Relaxed structures from a DFT study of BuNH2 adsorbed on hydroxylated monoclinic ZrO2(-111), with 4.5 bridging OH per nm²

They can include metastable forms and reference structures, such as a clean host or a free molecule. Learned potentials proposed many of the starting structures, and made any amorphous part.

A slab (C4H23NO78Zr36), relaxed in r2SCAN+rVV10 with the first 45 atoms held:
142
Lattice="11.9703 0 0 -4.9808 11.1149 0 0 0 31" pbc="T T F"
H 0.136 2.003 5.001
H 6.455 5.707 5.001
H 0.808 9.414 5
H 7.439 2.711 5.131
H 1.79 6.416 5.131
H -3.862 10.115 5.135
O -0.314 2.757 5.399
O 6.005 6.461 5.4
O 0.357 10.167 5.4
O 7.946 3.331 5.665
O 2.297 7.037 5.664
O -3.355 10.739 5.665
O 10.665 0.424 6.316
O 5.014 4.129 6.315
O -0.636 7.834 6.316
O 4.149 0.677 6.63
O 8.146 0.699 6.563
Zr 9.684 2.355 6.648
O -1.501 4.382 6.631
O 2.496 4.404 6.561
Zr 4.033 6.059 6.648
O -3.155 8.109 6.562
O 4.819 8.087 6.63
Zr -1.617 9.764 6.647
Zr 3.741 2.632 7.046
Zr -1.91 6.337 7.046
Zr 4.411 10.042 7.046
Zr 6.226 0.108 7.101
Zr 0.575 3.813 7.1
Zr 6.894 7.518 7.101
O 1.75 2.014 7.175
O 8.07 5.719 7.178
O 2.42 9.424 7.178
Zr 0.501 0.4 7.405
Zr 6.821 4.106 7.405
Zr 1.17 7.811 7.405
O 5.89 2.14 7.743
O 0.24 5.845 7.743
O 6.559 9.55 7.743
O -0.659 2.231 8.026
O 5.661 5.936 8.027
O 0.011 9.641 8.027
O 8.57 3.07 8.241
O 2.919 6.775 8.241
O -2.731 10.48 8.24
O 3.793 3.015 8.979
O -1.863 6.695 8.997
O 4.47 10.426 8.988
O 6.681 0.18 9.305
O 1.024 3.905 9.314
O 7.358 7.596 9.329
O 0.241 0.31 9.545
O 6.568 4.027 9.541
O 0.911 7.723 9.544
Zr 5.563 2.026 9.835
Zr -0.095 5.735 9.847
Zr 6.229 9.444 9.856
O 4.252 0.462 10.039
O 4.92 7.88 10.021
O -1.405 4.165 10.068
Zr -0.272 2.333 10.162
Zr 6.04 6.041 10.172
Zr 0.389 9.741 10.169
Zr 8.613 3.535 10.286
Zr 2.97 7.269 10.256
Zr -2.679 10.955 10.255
O 9.748 1.728 10.434
O 4.087 5.447 10.405
O -1.57 9.125 10.397
Zr 8.421 0.163 10.576
Zr 2.776 3.875 10.57
Zr -2.878 7.561 10.603
O 1.802 1.869 10.854
O 8.1 5.548 10.923
O 2.455 9.288 10.885
O 7.29 1.987 11.072
O 1.652 5.709 11.112
O -4 9.399 11.122
O 4.564 2.952 11.404
O 5.217 10.319 11.45
O -1.094 6.61 11.451
O -0.188 2.794 12.184
O 6.09 6.514 12.199
O 0.423 10.151 12.192
O 3.34 7.372 12.399
O -2.314 11.055 12.394
O 8.922 3.608 12.515
O 8.106 0.054 12.68
O 2.453 3.748 12.667
O -3.22 7.443 12.704
Zr 1.549 1.756 13.002
Zr 2.181 9.189 13.03
Zr 7.821 5.47 13.057
O 0.26 0.176 13.284
Zr 4.574 3.241 13.35
Zr 2.153 5.795 13.322
O 0.948 7.579 13.341
Zr -3.556 9.479 13.343
Zr 7.715 2.006 13.4
Zr -1.054 6.963 13.393
Zr 5.251 10.716 13.394
O 6.592 3.855 13.513
O 5.702 1.421 13.593
Zr -1.248 3.573 13.767
O 0.216 5.177 13.83
O 4.182 5.218 13.799
Zr 4.975 7.287 13.785
O -1.475 8.903 13.807
O 6.476 8.904 13.808
Zr -0.694 10.946 13.772
O 9.816 1.59 13.913
O 3.299 1.778 14.146
O -2.322 5.43 14.087
O 3.985 9.208 14.117
O 0.51 2.55 14.736
O 6.666 6.307 14.788
O 1.091 10.056 14.758
O 3.05 6.859 15.043
O -2.654 10.545 15.032
H 1.048 3.175 15.232
H 1.637 10.715 15.21
H 6.362 5.52 15.256
H 1.876 0.196 15.407
H 2.598 7.616 15.437
O 7.696 1.897 15.46
H 6.846 2.068 15.874
H 9.287 2.74 16.03
N 10.085 3.391 16.078
H -0.545 5.55 16.083
H 0.029 8.017 16.256
H 8.858 5.038 16.373
H -2.366 7.243 16.438
H -1.128 2.879 16.522
C 9.701 4.569 16.884
C -1.136 5.579 17.004
C -1.637 7.004 17.223
C -0.514 8.031 17.206
H -0.903 9.043 17.327
H -0.452 5.294 17.813
H 9.354 4.258 17.877
H 0.21 7.841 18.003
H -2.189 7.064 18.168

A slab (C4H23NO78Zr36), relaxed in r2SCAN+rVV10 with the first 45 atoms held:
142
Lattice="11.9703 0 0 -4.9808 11.1149 0 0 0 31" pbc="T T F"
H 0.136 2.003 5.001
H 6.455 5.707 5.001
H 0.808 9.414 5
H 7.439 2.711 5.131
H 1.79 6.416 5.131
H -3.862 10.115 5.135
O -0.314 2.757 5.399
O 6.005 6.461 5.4
O 0.357 10.167 5.4
O 7.946 3.331 5.665
O 2.297 7.037 5.664
O -3.355 10.739 5.665
O 10.665 0.424 6.316
O 5.014 4.129 6.315
O -0.636 7.834 6.316
O 4.149 0.677 6.63
O 8.146 0.699 6.563
Zr 9.684 2.355 6.648
O -1.501 4.382 6.631
O 2.496 4.404 6.561
Zr 4.033 6.059 6.648
O -3.155 8.109 6.562
O 4.819 8.087 6.63
Zr -1.617 9.764 6.647
Zr 3.741 2.632 7.046
Zr -1.91 6.337 7.046
Zr 4.411 10.042 7.046
Zr 6.226 0.108 7.101
Zr 0.575 3.813 7.1
Zr 6.894 7.518 7.101
O 1.75 2.014 7.175
O 8.07 5.719 7.178
O 2.42 9.424 7.178
Zr 0.501 0.4 7.405
Zr 6.821 4.106 7.405
Zr 1.17 7.811 7.405
O 5.89 2.14 7.743
O 0.24 5.845 7.743
O 6.559 9.55 7.743
O -0.659 2.231 8.026
O 5.661 5.936 8.027
O 0.011 9.641 8.027
O 8.57 3.07 8.241
O 2.919 6.775 8.241
O -2.731 10.48 8.24
O 3.796 3.018 8.977
O -1.862 6.697 8.996
O 4.471 10.427 8.99
O 6.683 0.181 9.306
O 1.024 3.906 9.312
O 7.358 7.596 9.331
O 0.241 0.31 9.545
O 6.568 4.026 9.543
O 0.911 7.724 9.544
Zr 5.564 2.027 9.836
Zr -0.095 5.735 9.845
Zr 6.229 9.444 9.856
O 4.253 0.461 10.03
O 4.92 7.879 10.02
O -1.406 4.165 10.063
Zr -0.272 2.334 10.163
Zr 6.04 6.041 10.175
Zr 0.389 9.743 10.168
Zr 8.614 3.535 10.286
Zr 2.971 7.269 10.255
Zr -2.678 10.958 10.252
O 9.751 1.726 10.437
O 4.088 5.446 10.407
O -1.569 9.126 10.4
Zr 8.423 0.161 10.578
Zr 2.776 3.875 10.567
Zr -2.878 7.561 10.602
O 1.803 1.871 10.848
O 8.099 5.549 10.925
O 2.455 9.29 10.884
O 7.295 1.985 11.071
O 1.651 5.71 11.108
O -3.999 9.402 11.12
O 4.553 2.938 11.405
O -1.098 6.607 11.449
O 5.218 10.31 11.456
O -0.183 2.803 12.183
O 6.083 6.517 12.206
O 0.427 10.162 12.192
O 3.335 7.374 12.395
O -2.302 11.064 12.389
O 8.943 3.606 12.516
O 8.11 0.054 12.686
O 2.452 3.753 12.666
O -3.219 7.451 12.703
Zr 1.556 1.763 12.997
Zr 2.185 9.188 13.027
Zr 7.818 5.462 13.059
O 0.263 0.184 13.252
Zr 4.577 3.252 13.349
Zr 2.145 5.799 13.313
O 0.942 7.584 13.329
Zr -3.548 9.492 13.33
Zr 7.719 2.012 13.394
O 6.585 3.858 13.425
Zr -1.06 6.969 13.389
Zr 5.261 10.717 13.4
O 5.709 1.428 13.608
Zr -1.244 3.577 13.769
O 0.208 5.183 13.827
O 4.18 5.233 13.78
Zr 4.967 7.266 13.795
O -1.475 8.909 13.814
Zr -0.688 10.956 13.772
O 9.823 1.584 13.919
O 6.502 8.926 13.879
O 3.304 1.783 14.143
O -2.331 5.441 14.099
O 3.998 9.191 14.108
O 0.517 2.547 14.732
O 6.703 6.322 14.783
O 1.095 10.053 14.758
O 3.031 6.856 15.039
O -2.659 10.557 15.028
H 1.057 3.162 15.239
H 1.632 10.712 15.218
H 7.205 6.991 15.261
H 1.872 0.21 15.399
H 2.58 7.612 15.433
O 7.709 1.992 15.451
H 6.878 2.233 15.87
H 9.3 2.761 16.024
N 10.111 3.397 16.082
H -0.505 5.545 16.085
H 0.092 8.016 16.28
H 8.888 5.037 16.402
H -2.297 7.257 16.437
H -1.11 2.869 16.52
C 9.741 4.571 16.898
C -1.092 5.578 17.009
C -1.581 7.005 17.232
C -0.451 8.024 17.23
H -0.83 9.038 17.363
H -0.405 5.292 17.815
H 9.407 4.256 17.894
H 0.269 7.816 18.025
H -2.143 7.065 18.171

A slab (C4H23NO78Zr36), relaxed in r2SCAN+rVV10 with the first 45 atoms held:
142
Lattice="11.9703 0 0 -4.9808 11.1149 0 0 0 31" pbc="T T F"
H 0.136 2.003 5.001
H 6.455 5.707 5.001
H 0.808 9.414 5
H 7.439 2.711 5.131
H 1.79 6.416 5.131
H -3.862 10.115 5.135
O -0.314 2.757 5.399
O 6.005 6.461 5.4
O 0.357 10.167 5.4
O 7.946 3.331 5.665
O 2.297 7.037 5.664
O -3.355 10.739 5.665
O 10.665 0.424 6.316
O 5.014 4.129 6.315
O -0.636 7.834 6.316
O 4.149 0.677 6.63
O 8.146 0.699 6.563
Zr 9.684 2.355 6.648
O -1.501 4.382 6.631
O 2.496 4.404 6.561
Zr 4.033 6.059 6.648
O -3.155 8.109 6.562
O 4.819 8.087 6.63
Zr -1.617 9.764 6.647
Zr 3.741 2.632 7.046
Zr -1.91 6.337 7.046
Zr 4.411 10.042 7.046
Zr 6.226 0.108 7.101
Zr 0.575 3.813 7.1
Zr 6.894 7.518 7.101
O 1.75 2.014 7.175
O 8.07 5.719 7.178
O 2.42 9.424 7.178
Zr 0.501 0.4 7.405
Zr 6.821 4.106 7.405
Zr 1.17 7.811 7.405
O 5.89 2.14 7.743
O 0.24 5.845 7.743
O 6.559 9.55 7.743
O -0.659 2.231 8.026
O 5.661 5.936 8.027
O 0.011 9.641 8.027
O 8.57 3.07 8.241
O 2.919 6.775 8.241
O -2.731 10.48 8.24
O 3.795 3.018 8.977
O -1.862 6.697 8.996
O 4.471 10.426 8.99
O 6.683 0.181 9.306
O 1.024 3.906 9.312
O 7.358 7.596 9.331
O 0.241 0.31 9.545
O 6.568 4.026 9.542
O 0.911 7.724 9.544
Zr 5.564 2.027 9.836
Zr -0.096 5.735 9.845
Zr 6.229 9.444 9.856
O 4.253 0.462 10.03
O 4.92 7.879 10.02
O -1.406 4.165 10.063
Zr -0.272 2.334 10.163
Zr 6.04 6.04 10.175
Zr 0.389 9.742 10.168
Zr 8.614 3.535 10.286
Zr 2.971 7.269 10.255
Zr -2.678 10.958 10.252
O 9.751 1.726 10.437
O 4.088 5.446 10.406
O -1.569 9.126 10.4
Zr 8.423 0.161 10.578
Zr 2.776 3.875 10.567
Zr -2.878 7.561 10.602
O 1.803 1.872 10.848
O 8.099 5.549 10.926
O 2.456 9.29 10.883
O 7.295 1.985 11.071
O 1.651 5.71 11.108
O -3.999 9.402 11.12
O 4.553 2.939 11.404
O -1.099 6.607 11.45
O 5.218 10.31 11.455
O -0.184 2.802 12.183
O 6.083 6.516 12.206
O 0.427 10.161 12.191
O 3.335 7.374 12.395
O -2.302 11.065 12.389
O 8.943 3.606 12.516
O 8.11 0.053 12.686
O 2.452 3.753 12.665
O -3.219 7.451 12.704
Zr 1.556 1.764 12.997
Zr 2.185 9.188 13.027
Zr 7.817 5.462 13.059
O 0.263 0.184 13.253
Zr 4.577 3.252 13.349
Zr 2.145 5.799 13.313
O 0.942 7.584 13.329
Zr -3.548 9.492 13.33
Zr 7.718 2.011 13.394
O 6.586 3.858 13.428
Zr -1.06 6.969 13.389
Zr 5.261 10.717 13.4
O 5.708 1.428 13.604
Zr -1.245 3.576 13.769
O 0.208 5.182 13.825
O 4.179 5.233 13.78
Zr 4.966 7.266 13.795
O -1.475 8.91 13.812
Zr -0.688 10.957 13.771
O 9.822 1.583 13.919
O 6.502 8.926 13.879
O 3.303 1.784 14.143
O -2.331 5.441 14.1
O 3.997 9.191 14.108
O 0.518 2.548 14.732
O 6.702 6.322 14.783
O 1.096 10.055 14.757
O 3.03 6.856 15.039
O -2.657 10.556 15.028
H 1.058 3.162 15.239
H 1.634 10.715 15.215
H 7.203 6.993 15.259
H 1.874 0.209 15.4
H 2.579 7.612 15.434
O 7.704 1.978 15.451
H 6.872 2.216 15.868
H 9.294 2.757 16.023
N 10.107 3.39 16.08
H -0.489 5.519 16.083
H 0.117 7.978 16.227
H 8.896 5.037 16.403
H -2.277 7.244 16.423
H -1.115 2.859 16.516
C 9.746 4.566 16.898
C -1.078 5.564 17.005
C -1.554 6.997 17.214
C -0.415 8.006 17.183
H -0.783 9.026 17.305
H -0.396 5.279 17.815
H 9.413 4.252 17.894
H 0.313 7.804 17.973
H -2.106 7.077 18.157

A slab (C4H23NO78Zr36), relaxed in r2SCAN+rVV10 with the first 45 atoms held:
142
Lattice="11.9703 0 0 -4.9808 11.1149 0 0 0 31" pbc="T T F"
H 0.136 2.003 5.001
H 6.455 5.707 5.001
H 0.808 9.414 5
H 7.439 2.711 5.131
H 1.79 6.416 5.131
H -3.862 10.115 5.135
O -0.314 2.757 5.399
O 6.005 6.461 5.4
O 0.357 10.167 5.4
O 7.946 3.331 5.665
O 2.297 7.037 5.664
O -3.355 10.739 5.665
O 10.665 0.424 6.316
O 5.014 4.129 6.315
O -0.636 7.834 6.316
O 4.149 0.677 6.63
O 8.146 0.699 6.563
Zr 9.684 2.355 6.648
O -1.501 4.382 6.631
O 2.496 4.404 6.561
Zr 4.033 6.059 6.648
O -3.155 8.109 6.562
O 4.819 8.087 6.63
Zr -1.617 9.764 6.647
Zr 3.741 2.632 7.046
Zr -1.91 6.337 7.046
Zr 4.411 10.042 7.046
Zr 6.226 0.108 7.101
Zr 0.575 3.813 7.1
Zr 6.894 7.518 7.101
O 1.75 2.014 7.175
O 8.07 5.719 7.178
O 2.42 9.424 7.178
Zr 0.501 0.4 7.405
Zr 6.821 4.106 7.405
Zr 1.17 7.811 7.405
O 5.89 2.14 7.743
O 0.24 5.845 7.743
O 6.559 9.55 7.743
O -0.659 2.231 8.026
O 5.661 5.936 8.027
O 0.011 9.641 8.027
O 8.57 3.07 8.241
O 2.919 6.775 8.241
O -2.731 10.48 8.24
O 3.798 3.013 8.988
O -1.853 6.719 8.987
O 4.465 10.424 8.988
O 6.686 0.196 9.319
O 1.036 3.902 9.317
O 7.352 7.603 9.315
O 0.241 0.315 9.546
O 6.563 4.021 9.546
O 0.912 7.725 9.546
Zr 5.563 2.031 9.845
Zr -0.089 5.736 9.844
Zr 6.229 9.44 9.843
O 4.246 0.465 10.012
O -1.404 4.17 10.009
O 4.914 7.873 10.014
Zr -0.282 2.341 10.169
Zr 6.037 6.044 10.17
Zr 0.385 9.751 10.167
Zr 8.621 3.558 10.265
Zr 2.968 7.26 10.264
Zr -2.683 10.968 10.263
O 9.743 1.726 10.421
O 4.091 5.432 10.421
O -1.558 9.136 10.419
Zr 8.425 0.161 10.586
Zr 2.774 3.863 10.585
Zr -2.877 7.57 10.582
O 1.777 1.876 10.883
O 8.097 5.581 10.886
O 2.445 9.284 10.887
O 7.304 1.997 11.113
O 1.65 5.699 11.117
O -4.002 9.401 11.106
O 4.547 2.887 11.44
O -1.112 6.593 11.436
O 5.205 10.289 11.439
O -0.227 2.841 12.191
O 6.096 6.544 12.196
O 0.445 10.25 12.195
O 9.002 3.665 12.401
O 3.339 7.36 12.404
O -2.308 11.058 12.392
O 8.099 0.054 12.692
O 2.453 3.757 12.685
O -3.202 7.461 12.689
Zr 1.52 1.785 13.029
Zr 7.854 5.484 13.027
Zr 2.196 9.191 13.023
O 0.264 0.177 13.241
Zr 7.776 2.092 13.332
O 6.591 3.889 13.262
Zr 2.11 5.778 13.333
O 0.94 7.592 13.269
Zr -3.538 9.495 13.323
Zr 4.603 3.264 13.379
Zr -1.053 6.97 13.374
Zr 5.269 10.674 13.377
O 9.848 1.516 13.806
Zr -1.325 3.544 13.798
O 0.176 5.211 13.834
O 4.185 5.23 13.811
Zr 4.975 7.249 13.78
O -1.463 8.932 13.812
Zr -0.68 10.947 13.778
O 5.855 1.5 13.875
O 6.509 8.903 13.868
O 3.338 1.748 14.085
O -2.326 5.475 14.126
O 3.992 9.172 14.114
O 0.439 2.606 14.745
O 6.712 6.271 14.769
O 1.066 9.981 14.768
O 8.657 3.142 15.039
O -2.693 10.547 15.032
O 2.991 6.867 15.061
H 1.037 3.216 15.237
H 7.223 6.907 15.281
H 1.569 10.633 15.267
H 1.798 0.167 15.418
H 8.205 3.897 15.431
H 2.549 7.649 15.412
H 4.235 3.727 16.036
H 2.452 5.273 16.149
N 2.258 4.291 16.355
H 5.189 1.551 16.536
H 2.72 1.728 16.502
C 3.499 3.677 16.849
H 1.568 4.287 17.102
H -1.137 10.616 17.158
C 3.301 2.236 17.276
C 4.622 1.504 17.476
H 3.948 4.253 17.671
C 4.435 0.051 17.896
H 0.411 10.654 18.009
H 5.229 2.032 18.22
H 2.71 2.202 18.2
H -1.073 11.101 18.851
